Relaxed structures: P63/mmc Zr2InN(0001) on Im-3m Ta(110)

5 cells of Zr2InN(0001) on 6 of Ta(110), with [1-100] along [1-1-1]; the film is strained by +0.3% and −1.8% in the plane and +0.5% along its normal. The learned potential PET-MAD placed the film on the substrate, for up to three pairs of terminations. DFT then relaxed up to 6 Å on each side of the interface, with the rest of the substrate held and the rest of the film rigid, and the same atoms of each slab alone.

The interface (10 In, 10 N, 30 Ta and 20 Zr atoms), relaxed in r2SCAN+rVV10:
70
Lattice="5.7054 0 0 -2.8527 8.0687 0 0 0 38.4" pbc="T T F"
Ta -0.95 2.687 7.072
Ta 1.902 2.687 7.072
Ta -1.901 5.377 7.072
Ta 0.951 5.377 7.072
Ta -2.852 8.066 7.072
Ta 0.001 8.066 7.072
Ta 0.951 1.344 9.278
Ta 3.804 1.344 9.278
Ta 0 4.034 9.278
Ta 2.853 4.034 9.278
Ta -0.951 6.723 9.278
Ta 1.902 6.723 9.278
Ta 0 0 11.642
Ta 2.853 0 11.642
Ta -0.951 2.69 11.642
Ta 1.902 2.69 11.642
Ta -1.902 5.379 11.642
Ta 0.951 5.379 11.642
Ta -0.947 6.727 13.95
Ta 1.908 6.734 13.946
Ta 3.792 1.344 13.953
Ta 0.933 1.371 13.959
Ta 0.005 4.043 13.964
Ta 2.859 4.029 13.974
Ta 1.127 5.403 16.229
Ta -0.109 7.975 16.204
Ta 5.606 0.097 16.256
Ta 1.838 2.663 16.288
Ta 4.664 2.727 16.323
Ta -1.766 5.419 16.323
Zr 3.141 0.612 18.889
Zr 0.272 2.153 18.899
Zr 3.08 3.805 18.863
Zr 0.175 5.371 18.892
Zr 3.088 6.971 18.89
N -0.708 7.032 20.137
N 5.021 0.547 20.172
N 2.142 2.187 20.18
N -0.714 3.767 20.174
N 2.103 5.399 20.164
Zr 1.193 0.549 21.401
Zr 4.045 2.178 21.396
Zr 1.196 3.79 21.411
Zr -1.674 5.406 21.396
Zr 1.172 7.02 21.394
In 3.075 0.562 23.882
In 0.223 2.176 23.882
In 3.075 3.79 23.882
In 0.223 5.404 23.882
In 3.075 7.017 23.882
Zr 1.184 0.563 26.359
Zr 4.037 2.176 26.359
Zr 1.184 3.79 26.359
Zr -1.669 5.404 26.359
Zr 1.184 7.018 26.359
N 4.989 0.562 27.637
N 2.136 2.176 27.637
N -0.717 3.79 27.637
N 2.136 5.403 27.637
N -0.717 7.017 27.637
Zr 3.086 0.562 28.871
Zr 0.233 2.176 28.871
Zr 3.086 3.79 28.871
Zr 0.233 5.404 28.871
Zr 3.086 7.017 28.871
In 1.203 0.547 31.378
In 4.055 2.161 31.378
In 1.203 3.775 31.378
In -1.65 5.388 31.378
In 1.203 7.002 31.378

The strained slab of P63/mmc Zr2InN(0001) alone (10 In, 10 N and 20 Zr atoms), relaxed in r2SCAN+rVV10:
40
Lattice="5.7054 0 0 -2.8527 8.0687 0 0 0 25.6" pbc="T T F"
Zr 3.07 0.619 6.577
Zr 0.217 2.232 6.577
Zr 3.07 3.846 6.577
Zr 0.217 5.46 6.577
Zr 3.07 7.074 6.577
N 4.969 0.617 7.834
N 2.116 2.23 7.834
N -0.736 3.844 7.834
N 2.116 5.458 7.834
N -0.736 7.072 7.834
Zr 1.162 0.616 9.055
Zr 4.015 2.23 9.055
Zr 1.162 3.844 9.055
Zr -1.691 5.457 9.055
Zr 1.162 7.071 9.055
In 3.057 0.614 11.542
In 0.204 2.228 11.542
In 3.057 3.842 11.542
In 0.204 5.456 11.542
In 3.057 7.069 11.542
Zr 1.165 0.615 14.019
Zr 4.018 2.228 14.019
Zr 1.165 3.842 14.019
Zr -1.687 5.456 14.019
Zr 1.165 7.07 14.019
N 4.97 0.614 15.297
N 2.117 2.228 15.297
N -0.735 3.842 15.297
N 2.117 5.455 15.297
N -0.735 7.069 15.297
Zr 3.067 0.614 16.531
Zr 0.215 2.228 16.531
Zr 3.068 3.842 16.531
Zr 0.215 5.456 16.531
Zr 3.068 7.069 16.531
In 1.184 0.599 19.038
In 4.037 2.213 19.038
In 1.184 3.827 19.038
In -1.669 5.44 19.038
In 1.184 7.054 19.038

The interface (10 In, 10 N, 30 Ta and 20 Zr atoms), relaxed in r2SCAN+rVV10:
70
Lattice="5.7054 0 0 -2.8527 8.0687 0 0 0 38.4" pbc="T T F"
Ta -0.95 2.687 7.139
Ta 1.902 2.687 7.139
Ta -1.901 5.377 7.139
Ta 0.951 5.377 7.139
Ta -2.852 8.066 7.139
Ta 0.001 8.066 7.139
Ta 0.951 1.344 9.344
Ta 3.804 1.344 9.344
Ta 0 4.034 9.344
Ta 2.853 4.034 9.344
Ta -0.951 6.723 9.344
Ta 1.902 6.723 9.344
Ta 0 0 11.709
Ta 2.853 0 11.709
Ta -0.951 2.69 11.709
Ta 1.902 2.69 11.709
Ta -1.902 5.379 11.709
Ta 0.951 5.379 11.709
Ta 0.939 1.348 14.049
Ta 3.794 1.353 14.035
Ta 0.012 4.025 14.038
Ta 2.865 4.034 14.021
Ta -0.951 6.716 13.998
Ta 1.901 6.737 13.979
Ta 1.041 5.506 16.212
Ta 2.716 0.014 16.276
Ta 1.912 2.783 16.347
Ta -1.809 5.317 16.317
Ta 4.759 2.611 16.393
Ta 2.737 8.007 16.359
In 0.87 1.595 18.823
In 0.523 4.582 18.825
In -1.836 6.673 18.848
In 3.83 0.279 18.86
In 3.416 3.544 18.872
Zr 1.814 0.145 21.348
Zr 4.664 1.781 21.331
Zr 1.769 3.345 21.344
Zr -1.086 4.993 21.344
Zr 1.786 6.576 21.298
N 5.593 0.133 22.567
N 2.76 1.758 22.597
N -0.113 3.38 22.612
N 2.729 4.978 22.598
N -0.097 6.59 22.593
Zr 3.699 0.143 23.854
Zr 0.847 1.757 23.854
Zr 3.699 3.37 23.854
Zr 0.847 4.984 23.854
Zr -2.006 6.598 23.854
In 1.807 0.141 26.331
In 4.659 1.755 26.331
In 1.807 3.368 26.331
In -1.046 4.982 26.331
In 1.807 6.596 26.331
Zr 3.689 0.14 28.806
Zr 0.836 1.754 28.806
Zr 3.689 3.367 28.806
Zr 0.836 4.981 28.806
Zr -2.017 6.595 28.806
N 5.592 0.139 30.008
N 2.74 1.753 30.008
N -0.113 3.367 30.008
N 2.74 4.981 30.008
N -0.113 6.594 30.008
Zr 1.797 0.139 31.312
Zr 4.649 1.753 31.312
Zr 1.796 3.367 31.312
Zr -1.056 4.981 31.312
Zr 1.797 6.594 31.312

The strained slab of P63/mmc Zr2InN(0001) alone (10 In, 10 N and 20 Zr atoms), relaxed in r2SCAN+rVV10:
40
Lattice="5.7054 0 0 -2.8527 8.0687 0 0 0 25.6" pbc="T T F"
In 3.68 0.155 6.559
In 0.827 1.769 6.559
In 3.68 3.383 6.559
In 0.827 4.996 6.559
In -2.025 6.61 6.559
Zr 1.79 0.157 9.056
Zr 4.642 1.771 9.056
Zr 1.79 3.385 9.056
Zr -1.063 4.999 9.056
Zr 1.79 6.612 9.056
N 5.595 0.156 10.336
N 2.743 1.77 10.336
N -0.11 3.383 10.336
N 2.743 4.997 10.336
N -0.11 6.611 10.336
Zr 3.693 0.159 11.58
Zr 0.841 1.772 11.58
Zr 3.693 3.386 11.58
Zr 0.841 5 11.58
Zr -2.012 6.614 11.58
In 1.801 0.157 14.057
In 4.653 1.771 14.057
In 1.801 3.384 14.057
In -1.052 4.998 14.057
In 1.801 6.612 14.057
Zr 3.683 0.156 16.532
Zr 0.83 1.769 16.532
Zr 3.683 3.383 16.532
Zr 0.83 4.997 16.532
Zr -2.022 6.611 16.532
N 5.586 0.155 17.735
N 2.734 1.769 17.735
N -0.119 3.383 17.735
N 2.734 4.996 17.735
N -0.119 6.61 17.735
Zr 1.79 0.155 19.038
Zr 4.643 1.769 19.038
Zr 1.791 3.383 19.038
Zr -1.062 4.996 19.038
Zr 1.79 6.61 19.038
